Relaxed structures: Fm-3m LiBr(100) on C2/c K2PaF7(11-1)

4 cells of LiBr(100) on 1 of K2PaF7(11-1), with [01-1] along [1-10]; the film is strained by +1.4% and −4.0% in the plane and +1.3% along its normal. The learned potential PET-MAD placed the film on the substrate, for up to three pairs of terminations. DFT then relaxed up to 6 Å on each side of the interface, with the rest of the substrate held and the rest of the film rigid, and the same atoms of each slab alone.

The interface (28 Br, 56 F, 16 K, 28 Li and 8 Pa atoms), relaxed in r2SCAN+rVV10:
136
Lattice="7.5545 0 0 -0.4134 7.6316 0 0 0 53.76" pbc="T T F"
F 4.287 6.235 6.83
K 4.046 1.596 7.588
F 5.423 3.893 7.861
F 6.313 0.348 7.99
F -0.166 5.645 8.264
Pa 5.31 5.954 8.659
F 3.152 4.704 9.132
F 2.118 2.27 9.247
F 3.69 7.2 9.424
K 7.053 2.423 9.491
F 4.568 2.077 10.14
K 1.288 6.794 10.229
F 6.252 6.894 10.421
F 5.32 4.502 10.486
F 0.99 4.173 10.785
Pa 3.043 3.405 10.937
F 2.31 1.35 11.629
F 3.141 5.39 11.873
K 4.892 0.185 12.102
F 7.223 1.72 12.122
F 4.361 2.974 12.634
K 6.694 4.5 12.703
F 0.48 6.922 12.896
F 1.75 3.325 13.146
Pa 1.004 1.268 13.805
F 3.026 0.514 13.915
F 6.392 0.196 14.306
F 4.934 5.459 14.44
K 2.329 5.5 14.583
F 7.086 2.596 14.665
F -0.184 5.137 15.28
K 4.572 2.233 15.362
F 1.968 2.274 15.505
F 0.509 7.537 15.639
F 3.875 7.219 16.029
Pa 5.898 6.465 16.14
F 5.151 4.408 16.799
F 6.422 0.811 17.049
K 0.251 3.242 17.214
F 2.566 4.761 17.275
F -0.314 6.005 17.794
K 2.001 7.524 17.854
F 3.797 2.322 18.019
F 4.655 6.358 18.269
Pa 3.908 4.3 18.929
F 5.93 3.546 19.039
F 1.742 3.229 19.43
F 0.697 0.86 19.563
K 5.647 0.901 19.707
F 2.436 5.628 19.788
F 3.133 0.538 20.404
K -0.078 5.265 20.485
F 4.872 5.306 20.629
F 3.827 2.938 20.762
F 7.193 2.62 21.153
Pa 1.661 1.866 21.263
F 0.501 7.44 21.923
F 1.773 3.841 22.173
K 3.112 6.3 22.33
F 5.888 0.133 22.427
F 3.008 1.402 22.903
K 5.331 2.959 22.983
F 6.796 5.366 23.194
F 0.401 1.757 23.38
Pa 6.795 7.343 24.098
F 1.295 6.633 24.315
F 4.601 6.073 24.469
F 3.519 3.716 24.724
K 0.958 3.975 24.832
F 5.665 0.979 24.9
K 3.153 0.904 25.57
F 6.119 3.632 25.58
F 0.566 0.9 25.74
F 6.604 6.158 25.963
Pa 4.494 4.798 26.377
F 2.442 4.868 26.875
F 4.171 6.858 26.98
F 4.194 2.793 27.162
K 6.284 1.175 27.539
F 5.524 4.88 28.259
Li 5.531 4.991 30.107
Br -0.067 2.998 30.269
Br -0.236 6.936 30.285
Br 3.531 6.963 30.348
Br 3.68 3.082 30.438
Li 1.71 5.02 30.492
Li 1.958 1.159 30.63
Li 5.576 1.282 30.817
Li -0.074 3.106 33.135
Li 3.692 3.133 33.12
Br 1.709 4.998 33.144
Br 5.518 4.989 33.139
Li -0.267 6.88 33.092
Li 3.545 6.853 33.086
Br 1.925 1.172 33.207
Br 5.719 1.171 33.262
Li 1.937 1.169 35.931
Li 5.714 1.169 35.931
Br -0.055 3.077 35.931
Br 3.722 3.077 35.931
Li 1.73 4.985 35.931
Li 5.507 4.985 35.931
Br -0.262 6.893 35.931
Br 3.515 6.893 35.931
Br 1.937 1.169 38.687
Br 5.714 1.169 38.687
Li -0.055 3.077 38.687
Li 3.722 3.077 38.687
Br 1.73 4.985 38.687
Br 5.507 4.985 38.687
Li -0.262 6.893 38.687
Li 3.515 6.893 38.687
Li 1.937 1.169 41.442
Li 5.714 1.169 41.442
Br -0.055 3.077 41.442
Br 3.722 3.077 41.442
Li 1.73 4.985 41.442
Li 5.507 4.985 41.442
Br -0.262 6.893 41.442
Br 3.515 6.893 41.442
Br 1.94 1.166 44.147
Br 5.717 1.166 44.147
Br 1.733 4.982 44.147
Br 5.51 4.982 44.147
Li -0.047 3.078 44.24
Li 3.73 3.078 44.24
Li -0.254 6.894 44.24
Li 3.523 6.894 44.24
Li 1.94 1.169 46.718
Li 5.717 1.169 46.718
Li 1.733 4.985 46.718
Li 5.51 4.985 46.718
Br -0.05 3.072 46.965
Br 3.727 3.072 46.965
Br -0.257 6.888 46.965
Br 3.52 6.888 46.965

The strained slab of Fm-3m LiBr(100) alone (28 Br and 28 Li atoms), relaxed in r2SCAN+rVV10:
56
Lattice="7.5545 0 0 -0.4134 7.6316 0 0 0 30.24" pbc="T T F"
Br -0.044 3.074 6.838
Br 3.733 3.074 6.832
Br -0.252 6.887 6.84
Br 3.524 6.89 6.837
Li 1.911 1.182 7.094
Li 5.718 1.181 7.09
Li 1.742 4.978 7.091
Li 5.468 5.022 7.093
Li -0.049 3.077 9.539
Li 3.739 3.079 9.549
Li -0.244 6.892 9.542
Li 3.52 6.902 9.554
Br 1.944 1.169 9.666
Br 5.721 1.172 9.663
Br 1.74 4.984 9.662
Br 5.517 4.987 9.661
Li 1.941 1.172 12.375
Li 5.719 1.172 12.375
Br -0.051 3.08 12.375
Br 3.727 3.08 12.375
Li 1.735 4.988 12.375
Li 5.512 4.988 12.375
Br -0.257 6.896 12.375
Br 3.52 6.896 12.375
Br 1.941 1.172 15.13
Br 5.719 1.172 15.13
Li -0.051 3.08 15.13
Li 3.727 3.08 15.13
Br 1.735 4.988 15.13
Br 5.512 4.988 15.13
Li -0.257 6.896 15.13
Li 3.52 6.896 15.13
Li 1.941 1.172 17.885
Li 5.719 1.172 17.885
Br -0.051 3.08 17.885
Br 3.727 3.08 17.885
Li 1.735 4.988 17.885
Li 5.512 4.988 17.885
Br -0.257 6.896 17.885
Br 3.52 6.896 17.885
Br 1.944 1.169 20.591
Br 5.721 1.169 20.591
Br 1.737 4.985 20.591
Br 5.515 4.985 20.591
Li -0.043 3.081 20.684
Li 3.734 3.081 20.684
Li -0.25 6.897 20.684
Li 3.528 6.897 20.684
Li 1.944 1.172 23.162
Li 5.721 1.172 23.162
Li 1.737 4.988 23.162
Li 5.515 4.988 23.162
Br -0.046 3.075 23.409
Br 3.732 3.075 23.409
Br -0.252 6.891 23.409
Br 3.525 6.891 23.409
